Relaxed surfaces of LaAcO2 (R-3m)

Miller indices refer to the conventional cell with roughly a = 3.7 Å, c = 18.3 Å. A slab's termination, or an adsorbate's site, needn't be the most stable one. Unless it was free, the lattice is the bulk crystal's, which may come from another functional.

A (20-25) slab (14 Ac, 14 La and 28 O atoms), relaxed in r2SCAN:
56
Lattice="3.7095 0 0 0 26.7548 0 0 0 26.1039" pbc="T T F"
Ac 0 8.705 7.882
O 1.855 10.61 8.305
O 0 24.224 8.553
La 1.855 25.562 8.555
La 0 12.171 8.786
O 0 0.535 9.177
Ac 1.855 2.448 9.308
O 1.855 13.886 9.363
Ac 0 15.791 9.438
O 0 4.205 9.728
O 1.855 17.525 9.802
La 1.855 5.988 10.082
La 0 19.285 10.343
O 0 7.668 10.51
O 1.855 21.082 10.495
Ac 0 22.967 10.655
Ac 1.855 9.666 10.84
O 1.855 24.941 10.889
O 0 11.712 11.095
La 0 26.739 11.606
O 1.855 1.785 11.71
La 1.855 13.38 11.8
O 0 15.159 11.87
Ac 0 3.665 12.328
Ac 1.855 17.055 12.463
O 1.855 5.673 12.579
O 0 18.964 12.83
La 0 7.332 13.052
La 1.855 20.709 13.052
O 0 22.454 13.274
O 1.855 8.99 13.525
Ac 1.855 24.363 13.641
Ac 0 10.998 13.776
O 0 26.259 14.234
La 1.855 1.283 14.304
O 1.855 12.879 14.393
La 0 14.679 14.498
O 0 2.951 15.009
O 1.855 16.477 15.215
Ac 1.855 4.998 15.264
Ac 0 18.451 15.449
O 0 6.995 15.594
O 1.855 20.336 15.609
La 0 22.133 15.761
La 1.855 8.675 16.022
O 1.855 23.893 16.302
O 0 10.458 16.376
O 1.855 0.777 16.741
Ac 0 25.627 16.666
Ac 1.855 12.215 16.796
O 0 14.128 16.927
La 0 2.493 17.318
La 1.855 15.856 17.548
O 0 17.194 17.551
O 1.855 4.053 17.799
Ac 0 5.958 18.222

A (2 1 -3 10) slab (22 Ac, 22 La and 44 O atoms), relaxed in r2SCAN:
88
Lattice="7.4779 0 0 -3.6803 19.2807 0 0 0 26.9458" pbc="T T F"
Ac -0.15 1.326 7.875
La 3.738 1.797 7.989
O 5.387 3.475 8.611
O 2.192 3.599 8.602
Ac -1.849 14.701 8.745
Ac 0.025 4.954 8.776
O 0.098 13.372 8.819
O 3.722 13.301 8.903
La 3.801 5.27 9.001
La 1.93 14.733 8.957
O 1.819 6.706 9.568
O 0.006 16.306 9.578
O 5.734 6.69 9.7
O 3.817 16.276 9.696
Ac 0.018 8.544 9.862
Ac -1.832 18.231 9.862
La 1.908 18.263 9.98
La 3.771 8.647 10.127
O 3.729 0.759 10.289
O -0.036 0.654 10.431
O 1.886 10.297 10.433
O -1.825 10.29 10.51
Ac 1.827 2.486 10.923
Ac 0.036 12.078 10.85
La 3.767 12.058 10.898
La 5.637 2.461 10.958
O 3.787 4.399 11.246
O -0.026 4.381 11.253
O -1.852 13.909 11.285
O 1.933 13.92 11.306
Ac 1.87 6.067 12.044
Ac 0.035 15.731 12.021
La 3.784 15.71 12.048
La 5.643 6.031 12.087
O 3.823 7.847 12.348
O -0.038 7.897 12.277
O -1.888 17.52 12.387
O 1.971 17.521 12.377
Ac 3.734 0.007 12.906
La 7.448 -0.001 12.891
Ac 1.909 9.648 13.019
La 5.62 9.621 13.036
O -0.042 11.469 13.418
O 3.866 11.541 13.421
O 1.772 1.668 13.525
O 5.679 1.74 13.528
La 0.017 3.587 13.91
Ac 3.729 3.561 13.927
Ac 1.904 13.202 14.04
La -1.811 13.21 14.055
O 1.815 5.362 14.598
O -0.014 14.968 14.569
O 3.846 14.97 14.559
O 5.676 5.312 14.668
Ac 3.768 7.142 14.902
La -0.006 7.177 14.859
La -1.826 16.78 14.898
Ac 1.922 16.758 14.925
O 0.024 18.57 15.64
O 1.851 8.81 15.7
O 5.663 8.828 15.693
O 3.809 18.581 15.661
La 1.871 1.151 16.048
La 0 10.747 15.988
Ac 3.811 10.723 16.023
Ac 5.601 1.131 16.096
O -0.015 2.919 16.436
O 3.752 2.912 16.513
O -1.804 12.555 16.515
O 1.909 12.45 16.657
La 1.867 4.562 16.819
La 0.05 14.226 16.965
Ac 5.62 4.664 17.084
Ac 3.79 14.258 17.084
O -0.096 6.519 17.246
O -1.86 16.213 17.25
O 3.819 6.502 17.378
O 1.951 16.184 17.368
La 1.837 7.939 17.945
La 0.027 17.756 17.988
O -1.765 19.189 18.043
O 1.859 19.117 18.127
Ac 5.613 8.255 18.169
Ac 3.806 17.789 18.201
O 3.446 9.609 18.344
O 0.251 9.733 18.335
La 1.9 11.412 18.957
Ac -1.69 11.883 19.071

A (10-17) slab (7 Ac, 7 La and 14 O atoms), relaxed in r2SCAN with the first 10 atoms held:
28
Lattice="3.7095 0 0 -1.8547 9.683 0 0 0 29.3922" pbc="T T F"
La 0 2.222 12.341
O 1.855 0.533 12.715
Ac 1.855 8.307 13.358
O 0 6.398 14.001
La 1.855 4.709 14.375
O 0 3.02 14.748
Ac 1.855 1.111 15.391
O 1.855 8.885 16.034
La 0 7.196 16.408
O 1.855 5.507 16.782
O 0 8.213 8.224
La 1.854 6.848 8.272
O 0 5.149 8.714
Ac 1.854 3.384 9.332
O 0 1.474 9.98
La 0 9.449 10.175
O 1.854 7.75 10.592
Ac 0 5.798 11.357
O 1.854 3.883 11.928
Ac 0.001 3.625 17.38
O 1.855 1.736 18.138
La 1.856 9.63 18.448
O 0.001 7.983 18.918
Ac 1.854 6.052 19.495
O 0.002 4.076 19.967
La 1.856 2.534 20.41
O 0.001 0.897 20.754
Ac 0 8.745 21.518

A (0001) slab (3 Ac, 3 La and 6 O atoms), relaxed in r2SCAN with the first 6 atoms held:
12
Lattice="3.7095 0 0 -1.8547 3.2125 0 0 0 32.4823" pbc="T T F"
O 0 0 12.323
Ac 0 2.142 14.03
O 1.855 1.071 15.736
La 0 0 17.094
O 0 2.142 18.453
Ac 1.855 1.071 20.159
Ac 0 0 7.919
O 0 2.142 9.63
La 1.855 1.071 10.955
O 0 0 21.778
La 0 2.142 23.399
O 1.855 1.071 24.171

A (2 1 -3 10) slab (11 Ac, 11 La and 22 O atoms), relaxed in r2SCAN:
44
Lattice="7.4779 0 0 -1.8401 9.6404 0 0 0 26.754" pbc="T T F"
Ac 5.754 4.135 8.193
O 3.841 2.76 8.271
La 2.022 4.08 8.339
O 0.238 5.854 8.795
O 3.544 5.768 9.012
La 1.908 7.539 9.403
Ac 5.71 7.543 9.399
O 0.217 9.268 9.85
O 3.685 9.202 10.049
La 3.821 1.417 10.211
Ac 0.085 1.393 10.341
O 2.074 3.224 10.66
O 5.544 3.104 10.855
Ac 0.009 4.978 11.346
La 3.849 4.999 11.377
O 2.054 6.858 11.675
O 5.531 6.832 11.842
Ac 0.039 8.583 12.42
La 3.793 8.589 12.466
O 3.867 0.783 12.689
O -0.088 0.742 12.937
Ac 1.899 2.504 13.377
La 5.638 2.504 13.377
O 3.886 4.265 13.817
O -0.07 4.224 14.065
Ac 1.919 6.065 14.334
La 5.642 6.059 14.288
O 3.905 7.815 14.912
O -0.096 7.789 15.079
Ac 3.788 0.029 15.408
La 7.427 0.008 15.377
O 5.732 1.903 15.899
O 1.724 1.783 16.094
Ac 3.713 3.614 16.413
La -0.024 3.59 16.543
O 5.75 5.445 16.705
O 1.741 5.38 16.904
La 0.05 7.108 17.351
Ac 3.726 7.104 17.355
O -1.587 8.879 17.742
O 1.719 8.794 17.959
La 1.775 0.927 18.415
O -0.043 2.247 18.483
Ac 5.521 0.872 18.561

A (10-17) slab (14 Ac, 14 La and 28 O atoms), relaxed in r2SCAN:
56
Lattice="3.7095 0 0 0 19.366 0 0 0 30.0353" pbc="T T F"
Ac 0 5.588 7.879
O 1.855 3.794 8.704
O 0 13.235 8.815
La 1.855 11.876 8.873
La 0 2.121 9.032
O 1.855 0.485 9.335
O 0 10.283 9.503
Ac 1.855 8.298 9.89
Ac 0 18.057 9.968
O 0 6.373 10.43
O 1.855 16.145 10.626
La 0 14.432 10.816
La 1.855 4.751 10.97
O 1.855 12.682 11.181
O 0 2.997 11.316
Ac 1.855 1.09 12.016
Ac 0 10.778 12.012
O 1.855 8.901 12.602
O 0 18.528 12.586
La 0 7.198 12.925
La 1.855 16.877 13.004
O 0 15.163 13.293
O 1.855 5.515 13.413
Ac 0 3.614 14.014
Ac 1.855 13.276 13.995
O 1.855 1.716 14.637
O 0 11.392 14.708
La 0 0 15.018
La 1.855 9.683 15.018
O 0 7.973 15.327
O 1.855 17.65 15.399
Ac 1.855 6.09 16.041
Ac 0 15.752 16.021
O 1.855 13.851 16.623
O 0 4.203 16.742
La 1.855 2.489 17.031
La 0 12.168 17.11
O 0 0.838 17.449
O 1.855 10.465 17.433
Ac 0 8.588 18.023
Ac 1.855 18.276 18.019
O 0 16.369 18.719
O 1.855 6.684 18.854
La 1.855 14.614 19.065
La 0 4.934 19.22
O 1.855 3.221 19.41
O 0 12.993 19.605
Ac 0 1.309 20.067
Ac 1.855 11.068 20.145
O 0 9.083 20.532
O 1.855 18.881 20.7
La 0 17.245 21.004
O 0 6.131 21.221
La 1.855 7.49 21.162
O 1.855 15.572 21.331
Ac 0 13.777 22.156

A (2 1 -3 13) slab (24 Ac, 24 La and 48 O atoms), relaxed in r2SCAN:
96
Lattice="9.8144 0 0 -4.2062 16.1563 0 0 0 26.856" pbc="T T F"
La -3.709 16.014 7.996
Ac 0.839 3.676 8.227
Ac -1.295 11.826 8.258
O 2.25 1.38 8.417
O -2.473 13.93 8.368
O -0.195 5.779 8.528
La 1.347 7.421 8.784
O 0.298 9.747 8.919
La -0.634 15.418 9.08
O 2.783 5.385 9.236
Ac 4.256 2.819 9.255
Ac 2.315 11.053 9.251
O 5.617 0.657 9.45
O 0.628 13.027 9.36
O 3.367 8.61 9.571
La 4.851 6.559 9.776
La 2.697 14.653 9.829
Ac 7.7 2.023 10.112
O 6.187 4.447 10.125
O 4.848 15.816 10.164
Ac 5.612 10.072 10.313
O 4.092 12.555 10.31
La -1.481 5.731 10.513
O 6.907 7.783 10.475
La -3.531 13.757 10.646
O -0.035 3.647 10.763
O -2.022 11.702 10.835
Ac 1.399 1.279 11.058
O 0.681 7.143 11.051
Ac -0.766 9.389 11.171
O -1.433 15.05 11.382
La 2.076 4.897 11.557
O 3.556 2.857 11.699
O 1.433 10.88 11.694
La 0.012 12.995 11.735
O 4.222 6.265 12.03
Ac 4.902 0.504 12.074
Ac 2.824 8.627 12.133
O 2.165 14.333 12.154
La 5.612 4.11 12.537
O 7.071 2.015 12.716
La 3.491 12.174 12.665
O 4.931 10.085 12.89
Ac 4.214 15.856 12.937
O 7.746 5.501 12.986
Ac 6.307 7.781 13.02
O 5.612 13.567 13.086
La -0.684 3.343 13.34
La -2.821 11.401 13.516
O 0.697 1.177 13.77
Ac 0.002 6.963 13.836
O -1.437 9.243 13.87
Ac -2.111 15.044 13.919
O 1.379 4.659 13.966
O -0.762 12.729 14.14
La 2.818 2.57 14.191
La 0.697 10.634 14.319
O 4.144 0.411 14.702
Ac 3.485 6.117 14.723
O 2.087 8.479 14.826
Ac 1.407 14.24 14.782
La 6.297 1.749 15.121
O 4.876 3.864 15.162
O 2.753 11.887 15.157
La 4.233 9.847 15.299
O 3.536 15.85 15.474
Ac 7.076 5.355 15.685
O 5.628 7.601 15.805
Ac 4.911 13.465 15.798
O 8.331 3.042 16.021
O 6.345 11.097 16.093
La 0.026 0.987 16.21
La -2.024 9.013 16.343
O -0.598 6.961 16.381
O 2.217 2.189 16.546
Ac 0.697 4.672 16.543
O 0.122 10.297 16.731
Ac -1.391 12.721 16.744
O -2.745 15.084 16.692
La 3.612 0.091 17.027
La 1.458 8.185 17.08
O 2.943 6.135 17.285
O 0.693 14.087 17.406
O 5.682 1.717 17.496
Ac 3.995 3.691 17.605
O 3.527 9.359 17.62
Ac 2.053 11.925 17.601
La 2.738 15.482 17.776
O 6.011 4.997 17.937
La 4.963 7.323 18.071
O 6.504 8.965 18.328
O 4.059 13.364 18.439
O 8.783 0.814 18.488
Ac 7.604 2.918 18.598
Ac 5.47 11.068 18.629
La 5.812 14.887 18.86

A (21-37) slab (20 Ac, 20 La and 40 O atoms), relaxed in r2SCAN:
80
Lattice="8.3474 0 0 -3.1918 15.8788 0 0 0 26.8218" pbc="T T F"
La -2.982 15.45 7.89
Ac 1.564 14.365 8.238
Ac -0.643 6.244 8.267
O -0.855 14.658 8.354
O 5.414 6.629 8.58
La 4.145 4.794 8.955
O 4.526 13.538 8.967
O 1.685 5.421 9.111
La -1.462 12.435 9.127
O 6.745 4.163 9.406
Ac 3.399 11.17 9.415
O 1.043 12.17 9.372
Ac 0.853 3.125 9.564
O 5.761 10.483 10.012
O -0.005 0.672 10.102
O 3.521 2.745 10.067
La 5.891 1.688 10.174
La 0.145 9.634 10.315
O 2.694 8.993 10.46
O -0.634 7.161 10.642
Ac 5.174 8.067 10.563
Ac 2.555 0.16 10.672
O 1.882 15.133 10.663
O 4.181 5.62 11.232
La 1.769 6.584 11.25
O -1.568 13.568 11.276
La 4.317 14.444 11.282
Ac 6.777 4.903 11.813
O 3.491 12.019 11.776
Ac 0.98 12.87 11.81
O 0.986 4.236 11.942
La 3.37 3.363 12.38
La 6.022 11.272 12.383
O 5.786 2.554 12.49
O 0.137 10.493 12.583
Ac 0.025 1.746 12.819
Ac 2.641 9.707 12.928
O 2.595 1.056 13.134
O 5.131 8.997 13.081
La 5.057 0.182 13.395
La -0.726 8.165 13.427
O 1.737 7.291 13.688
O 4.356 15.229 13.741
Ac -1.501 14.519 13.893
Ac 4.306 6.601 14.003
O 1.003 13.733 14.239
O 6.892 5.793 14.332
La 0.961 4.984 14.442
La 3.465 12.954 14.439
O 3.346 4.111 14.88
Ac 5.902 3.444 15.009
Ac 0.16 11.356 15.012
O -2.352 12.207 15.046
La 5.17 9.782 15.54
O 2.708 10.658 15.546
La 2.563 1.763 15.571
O 0.151 2.728 15.59
Ac 1.776 8.187 16.15
O 4.965 1.186 16.18
O -0.742 9.093 16.159
Ac 7.505 0.281 16.259
O -1.554 15.233 16.362
La 0.995 14.592 16.507
La 6.787 6.659 16.648
O 4.336 7.676 16.719
O 0.81 5.602 16.755
O 3.726 13.743 16.81
Ac 3.478 5.223 17.257
O 5.934 4.184 17.415
O 0.097 12.056 17.449
Ac -2.259 13.056 17.407
O 2.646 2.926 17.711
La 2.602 11.791 17.695
La 0.186 3.553 17.867
O 4.961 10.688 17.854
O 7.265 1.718 18.241
O 1.995 9.568 18.468
Ac 4.974 2.103 18.555
Ac -0.425 9.861 18.583
La 4.122 8.776 18.932

A (1 0 -1 10) slab (7 Ac, 7 La and 14 O atoms), relaxed in r2SCAN:
28
Lattice="3.7095 0 0 0 12.3386 0 0 0 26.6693" pbc="T T F"
O 0 6.427 8.253
La 1.855 5.103 8.525
Ac 0 11.195 8.51
O 0 3.669 9.462
O 1.855 9.534 9.568
Ac 1.855 1.768 10.136
La 0 7.91 10.08
O 1.855 6.232 10.705
O 0 12.319 10.959
La 1.855 10.774 11.698
Ac 0 4.559 11.839
O 0 9.101 12.308
O 1.855 2.817 12.663
La 0 1.186 13.335
Ac 1.855 7.356 13.335
O 1.855 11.895 14.007
O 0 5.61 14.362
Ac 0 10.152 14.83
La 1.855 3.938 14.972
O 0 2.392 15.711
O 1.855 8.479 15.964
Ac 1.855 0.605 16.533
La 0 6.801 16.589
O 1.855 5.177 17.101
O 0 11.042 17.207
La 1.855 9.608 18.144
Ac 0 3.516 18.16
O 0 8.285 18.417

A (13-44) slab (12 Ac, 12 La and 24 O atoms), relaxed in r2SCAN:
48
Lattice="7.4779 0 0 -0.1173 11.1672 0 0 0 25.4881" pbc="T T F"
Ac 5.572 2.303 7.783
La 1.82 2.141 8.211
O 7.295 7.699 8.435
O 3.713 7.754 8.459
Ac 3.559 10.119 8.519
La 7.353 9.96 8.857
O 1.859 4.277 9.122
O 5.481 4.264 9.148
Ac 1.774 6.753 9.407
La 5.504 6.781 9.496
O 3.804 1.446 9.617
O 7.348 1.385 9.591
O 1.699 9.222 10.466
O 5.562 9.156 10.516
Ac 7.428 3.739 10.71
La 3.65 3.709 10.756
La 1.833 0.634 11.362
Ac 5.576 0.615 11.354
O 3.66 6.215 11.357
O 7.369 6.286 11.391
Ac 3.612 8.697 12.202
O 5.517 3.126 12.338
La 7.377 8.726 12.256
O 1.836 3.115 12.406
O 3.684 0.024 13.082
O 0.004 0.013 13.15
La 5.504 5.58 13.232
Ac 1.791 5.609 13.286
La 3.687 2.505 14.126
Ac 7.422 2.524 14.134
O 5.512 8.02 14.097
O 1.743 8.09 14.131
La 1.753 10.597 14.732
Ac 5.453 10.567 14.778
O 3.704 5.084 15.022
O 7.319 5.15 14.972
O 1.716 1.692 15.871
O 5.65 1.753 15.898
La 7.377 7.525 15.992
Ac 3.629 7.552 16.081
O -0.078 10.042 16.34
O 3.544 10.029 16.366
La 5.528 4.346 16.631
Ac 1.844 4.187 16.969
O 1.69 6.551 17.029
O 5.586 6.607 17.053
La 3.701 0.998 17.277
Ac 7.426 0.835 17.705

A (20-25) slab (7 Ac, 7 La and 14 O atoms), relaxed in r2SCAN with the first 10 atoms held:
28
Lattice="3.7095 0 0 -1.8547 13.3774 0 0 0 25.8056" pbc="T T F"
O 0 11.704 11.142
La 0 0 11.58
O 1.855 1.673 12.018
Ac 0 3.666 12.316
O 1.855 5.658 12.614
La 0 7.332 13.052
O 1.855 9.005 13.49
Ac 0 10.997 13.788
O 1.855 12.99 14.086
La 1.855 1.286 14.524
Ac 0.001 8.645 7.882
O 1.855 10.549 8.21
La 0 12.103 8.7
O 0.001 0.41 9.176
Ac 1.855 2.416 9.436
O 0 4.274 9.715
La 1.855 5.96 10.108
O 0 7.675 10.478
Ac 1.855 9.661 10.813
O 0 2.965 15.181
Ac 1.855 4.985 15.353
O 0 6.986 15.513
La 1.855 8.696 15.942
O 0 10.271 16.453
Ac 1.855 12.167 16.706
O 1.855 0.818 16.894
La 0 2.457 17.547
O 1.855 3.82 17.484

A (2 1 -3 13) slab (24 Ac, 24 La and 48 O atoms), relaxed in r2SCAN:
96
Lattice="9.8144 0 0 -4.2062 16.1563 0 0 0 26.856" pbc="T T F"
Ac 5.689 9.371 7.868
La -1.103 4.66 8.337
La -3.31 12.866 8.359
O 7.729 6.639 8.484
O 5.474 14.881 8.499
Ac 1.33 0.548 8.626
O -1.873 10.875 8.735
Ac -0.716 8.551 8.799
O 0.285 2.732 8.964
O 0.787 5.825 9.146
O -1.314 14.248 9.169
La 0.128 12.099 9.346
La 2.356 3.973 9.415
Ac 0.72 15.847 9.612
O 3.34 1.661 9.748
Ac 2.737 7.705 9.695
O 1.301 10.056 9.711
O 1.958 13.609 10.018
O 4.056 5.491 10.175
La 3.524 11.266 10.283
La 5.604 3.13 10.462
Ac 6.278 6.79 10.498
O 4.799 9.023 10.532
O 6.918 0.91 10.584
O 7.826 4.509 10.606
Ac 4.169 14.909 10.573
O 5.686 12.761 10.711
O 0.711 0.246 11.076
La 6.906 10.46 11.06
La 9.049 2.371 11.236
O -1.443 8.3 11.304
Ac 0.038 6.055 11.631
O -0.643 11.902 11.571
Ac -2.1 14.167 11.605
O 1.442 3.806 11.666
O 0.069 15.568 12.018
La 0.697 9.634 12.113
La 2.783 1.601 12.169
O 2.21 7.509 12.243
Ac 3.531 5.224 12.641
Ac 1.439 13.316 12.564
O 2.805 11.002 12.674
O 4.9 2.958 12.776
La 6.274 0.803 13.023
La 4.2 8.908 13.007
O 3.525 14.842 13.142
O 5.589 6.806 13.2
Ac 4.911 12.521 13.391
Ac 7.006 4.426 13.465
O 8.393 2.105 13.714
O 6.329 10.142 13.656
La 7.717 8.039 13.849
La -4.171 16.144 13.833
O -2.797 13.989 14.08
O -0.702 5.945 14.182
Ac -1.428 11.724 14.215
Ac 0.664 3.631 14.292
O -0.107 9.438 14.613
La 1.406 7.313 14.743
La -0.68 15.347 14.687
O 2.034 1.379 14.838
Ac 2.065 10.892 15.225
O 0.662 13.141 15.19
Ac 4.203 2.78 15.251
O 2.746 5.045 15.285
O 3.546 8.647 15.552
La 2.869 14.576 15.62
O 5.599 0.545 15.78
La 5.012 6.487 15.796
O 6.232 4.186 16.145
O 4.092 12.438 16.25
Ac 7.749 2.038 16.283
O 7.118 7.924 16.324
O 5 16.037 16.272
Ac 5.639 10.157 16.358
La -3.501 13.817 16.394
La -1.421 5.681 16.573
O -1.953 11.456 16.681
O 0.146 3.339 16.838
O 0.802 6.891 17.145
O -1.237 15.286 17.108
Ac 1.383 1.1 17.244
Ac -0.634 9.242 17.161
La -0.253 12.974 17.441
La 1.975 4.848 17.51
O 3.417 2.699 17.687
O 1.316 11.122 17.71
O 1.818 14.216 17.892
O 3.976 6.072 18.121
Ac 2.819 8.397 18.057
Ac 4.979 0.243 18.23
O 6.444 2.066 18.357
O 4.188 10.308 18.372
La 5.413 4.081 18.497
La 3.206 12.287 18.519
Ac 6.229 7.576 18.988
